Monoclinic Hf3Pt2Ni from first principles

The starting structure is a guess, made by putting other elements into another crystal's structure, and relaxing or resizing it with learned potentials.

How was it computed?
r2SCAN: meta-GGA DFT (our DFT code), gave the structure
HSE06: hybrid DFT (our DFT code), relaxed for itself
SevenNet-l3i5: machine-learned potential, relaxed for itself
LDA: plane-wave DFT (VASP), at the r2SCAN geometry

Computing times, on virtual CPUs of a shared AMD EPYC server
Method | k-points | One run
r2SCAN (our DFT code) | 6×8×4 | 2.4 min on 2 CPUs
r2SCAN (VASP) | 6×8×4 | not given
LDA (VASP) | 6×8×4 | not given
r2SCAN-L (VASP) | 6×8×4 | not given
r2SCAN+rVV10 (our DFT code) | 6×8×4 | 86 s on 2 CPUs
HSE06 (our DFT code) | 6×8×4 | 1.7 min on 12 CPUs
SevenNet-l3i5 | n/a | under 1 s on 1 CPU
One run is the wall time to compute the 12-atom cell from scratch, at fixed geometry with those k-points, plus any analysis of its bands, orbitals and charges, which differs between methods.

The properties listed below are for a state with no moment on Ni. HSE06 tends to make a metal's bands too wide and its moments too large, so a GGA is often nearer to measurement. The density of states is a broadened average over interpolated bands, and can be 20% or more from the value at the Fermi level itself.

Where are the atoms?
data_Hf3Pt2Ni
_symmetry_space_group_name_H-M 'P21/m'
_symmetry_Int_Tables_number 11
_cell_length_a 5.363
_cell_length_b 4.255
_cell_length_c 9.446
_cell_angle_alpha 90
_cell_angle_beta 97.17
_cell_angle_gamma 90
loop_
_atom_site_label
_atom_site_fract_x
_atom_site_fract_y
_atom_site_fract_z
Ni1 0.268 0.25 0.1332
Hf1 0.1057 0.75 0.2783
Hf2 0.7721 0.25 0.0465
Hf3 0.6187 0.25 0.3775
Pt1 0.4102 0.25 0.8098
Pt2 0.157 0.25 0.4655

What does the calculation predict?
Method | Formation energy (eV/atom) | Volume per atom (Å³) | Bulk modulus (GPa) | Density of states within 0.4 eV of E_F (states/eV per atom)
r2SCAN | −0.959 | 17.82 | n/a | 0.64
HSE06 | −0.995 | 17.87 | n/a | 0.51
SevenNet-l3i5 | −0.942 | 18.02 | 150 | n/a
LDA | n/a | n/a | n/a | 0.71

It has no band gap in r2SCAN. It has none in HSE06 either.

What is known of its stability?
At 0 K, SevenNet-l3i5 finds no imaginary vibration in a supercell of 48 atoms.